Relaxed crystal structures

SnP2O6Cl2 (P-3), relaxed in r2SCAN+rVV10:
{"group": "P-3", "cell": {"a": 4.956, "c": 9.57}, "sites": [["Sn", "1a", 0, 0, 0], ["P", "2d", "1/3", "2/3", 0.1696], ["Cl", "2d", "1/3", "2/3", 0.3781], ["O", "6g", 0.2992, 0.3566, 0.1249]]}

P8Cl (C2/m), relaxed in r2SCAN+rVV10:
{"group": "C2/m", "cell": {"a": 10.619, "b": 3.311, "c": 21.413, "beta": 100.41}, "sites": [["P", "4i", 0.9077, 0, 0.0187], ["P", "4i", 0.4354, 0, 0.0886], ["P", "4i", 0.6479, 0, 0.1234], ["P", "4i", 0.1747, 0, 0.1933], ["P", "4i", 0.9917, 0, 0.2318], ["P", "4i", 0.5243, 0, 0.3019], ["P", "4i", 0.7368, 0, 0.3315], ["P", "4i", 0.2709, 0, 0.4019], ["Cl", "4i", 0.1116, 0, 0.4465]]}

P8Cl (C2/m), relaxed in r2SCAN+rVV10:
{"group": "C2/m", "cell": {"a": 20.116, "b": 3.304, "c": 11.512, "beta": 97.98}, "sites": [["P", "4i", 0.0395, 0, 0.9403], ["P", "4i", 0.6063, 0, 0.0112], ["P", "4i", 0.5985, 0, 0.2039], ["P", "4i", 0.1673, 0, 0.2689], ["P", "4i", 0.2434, 0, 0.1441], ["P", "4i", 0.8116, 0, 0.2104], ["P", "4i", 0.8074, 0, 0.4035], ["P", "4i", 0.3775, 0, 0.4653], ["Cl", "4i", 0.4512, 0, 0.3551]]}

P8Cl (C2/m), relaxed in r2SCAN+rVV10:
{"group": "C2/m", "cell": {"a": 20.435, "b": 3.307, "c": 13.57, "beta": 125.9}, "sites": [["P", "4i", 0.0677, 0, 0.0621], ["P", "4i", 0.6, 0, 0.9895], ["P", "4i", 0.5001, 0, 0.7893], ["P", "4i", 0.0373, 0, 0.7229], ["P", "4i", 0.1725, 0, 0.8539], ["P", "4i", 0.7088, 0, 0.7868], ["P", "4i", 0.6126, 0, 0.5866], ["P", "4i", 0.1529, 0, 0.5239], ["Cl", "4i", 0.2789, 0, 0.6414]]}

P8Cl (C2/m), relaxed in r2SCAN+rVV10:
{"group": "C2/m", "cell": {"a": 28.992, "b": 3.304, "c": 9.43, "beta": 124.14}, "sites": [["P", "4i", 0.9744, 0, 0.8565], ["P", "4i", 0.5114, 0, 0.7953], ["P", "4i", 0.602, 0, 0.012], ["P", "4i", 0.1354, 0, 0.9375], ["P", "4i", 0.0797, 0, 0.6506], ["P", "4i", 0.6139, 0, 0.5797], ["P", "4i", 0.7049, 0, 0.7888], ["P", "4i", 0.2364, 0, 0.7073], ["Cl", "4i", 0.1854, 0, 0.4406]]}

P8Cl (C2/m), relaxed in r2SCAN+rVV10:
{"group": "C2/m", "cell": {"a": 13.535, "b": 3.308, "c": 17.804, "beta": 111.46}, "sites": [["P", "4i", 0.0891, 0, 0.0216], ["P", "4i", 0.6223, 0, 0.9516], ["P", "4i", 0.4795, 0, 0.8364], ["P", "4i", 0.014, 0, 0.7667], ["P", "4i", 0.1916, 0, 0.8111], ["P", "4i", 0.727, 0, 0.742], ["P", "4i", 0.5882, 0, 0.6254], ["P", "4i", 0.1305, 0, 0.559], ["Cl", "4i", 0.2957, 0, 0.5981]]}
